Relaxed surfaces of Co2GeGa (P21)

Miller indices refer to the conventional cell with roughly a = 4.6 Å, b = 4.6 Å, c = 4.6 Å, beta = 90.0°. A slab's termination, or an adsorbate's site, needn't be the most stable one. Unless it was free, the lattice is the bulk crystal's, which may come from another functional.

A (100) slab (8 Co, 4 Ga and 4 Ge atoms, net moment 4.7 μB), relaxed in RPBE:
16
Lattice="4.6817 0 0 0 4.6811 0 0 0 22.0735" pbc="T T F"
Ga 0.61 3.888 7.055
Co 2.952 3.076 7.357
Ge 2.751 0.778 7.74
Co 0.472 1.65 8.059
Co 4.042 4.039 9.327
Ge 1.745 3.06 9.526
Co 1.705 0.63 10.345
Ga 4.112 1.606 10.275
Co 2.676 2.971 11.728
Ga 0.269 3.946 11.798
Ge 2.636 0.72 12.547
Co 0.339 1.699 12.747
Co 3.909 3.99 14.015
Ge 1.63 3.119 14.334
Co 1.43 0.735 14.717
Ga 3.771 1.548 15.019

A (100) slab with H added as an adsorbate (16 Co, 8 Ga, 8 Ge and 1 H atoms, net moment 8.5 μB), relaxed in RPBE with the first 16 atoms held:
33
Lattice="4.6817 4.6811 0 -4.6817 4.6811 0 0 0 22.0735" pbc="T T F"
Ga 0.61 3.888 5.805
Ga 0.61 8.57 5.805
Co -1.73 3.076 6.107
Co 2.952 3.076 6.107
Ge -1.93 5.459 6.49
Ge 2.751 5.459 6.49
Co 0.472 1.65 6.809
Co 0.472 6.331 6.809
Co -0.64 4.039 8.077
Co -0.64 8.72 8.077
Ge -2.937 3.06 8.276
Ge 1.745 3.06 8.276
Ga -0.569 1.606 9.025
Ga -0.569 6.287 9.025
Co -2.977 5.311 9.095
Co 1.705 5.311 9.095
Co -1.993 2.969 10.468
Co 2.673 2.977 10.474
Ga 0.261 8.644 10.527
Ga 0.273 3.956 10.567
Ge -2.04 5.417 11.309
Ge 2.567 5.411 11.34
Co 0.302 6.398 11.448
Co 0.338 1.715 11.548
Co 3.922 3.972 12.714
Co -0.813 3.953 12.762
Ge 1.581 7.777 13.074
Ge 1.636 3.14 13.181
Co -3.261 5.429 13.479
Co 1.441 5.421 13.573
Ga -0.954 1.488 13.819
Ga -0.842 6.186 13.791
H 1.629 5.341 15.065

A (100) slab with H added as an adsorbate (16 Co, 8 Ga, 8 Ge and 1 H atoms, net moment 8.6 μB), relaxed in RPBE with the first 16 atoms held:
33
Lattice="4.6817 4.6811 0 -4.6817 4.6811 0 0 0 22.0735" pbc="T T F"
Ga 0.61 3.888 5.805
Ga 0.61 8.57 5.805
Co -1.73 3.076 6.107
Co 2.952 3.076 6.107
Ge -1.93 5.459 6.49
Ge 2.751 5.459 6.49
Co 0.472 1.65 6.809
Co 0.472 6.331 6.809
Co -0.64 4.039 8.077
Co -0.64 8.72 8.077
Ge -2.937 3.06 8.276
Ge 1.745 3.06 8.276
Ga -0.569 1.606 9.025
Ga -0.569 6.287 9.025
Co -2.977 5.311 9.095
Co 1.705 5.311 9.095
Co -2.003 2.973 10.473
Co 2.687 2.976 10.482
Ga 0.264 3.963 10.543
Ga 0.263 8.641 10.562
Ge -2.097 5.423 11.323
Ge 2.641 5.391 11.295
Co 0.31 1.722 11.456
Co 0.325 6.386 11.498
Co -0.773 3.992 12.743
Co 3.886 3.964 12.816
Ge -2.976 3.043 12.993
Ge 1.593 3.047 13.104
Co -3.237 5.305 13.525
Co 1.469 5.374 13.462
Ga -0.855 1.592 13.723
Ga -0.893 6.213 13.775
H 0.151 9.092 14.125
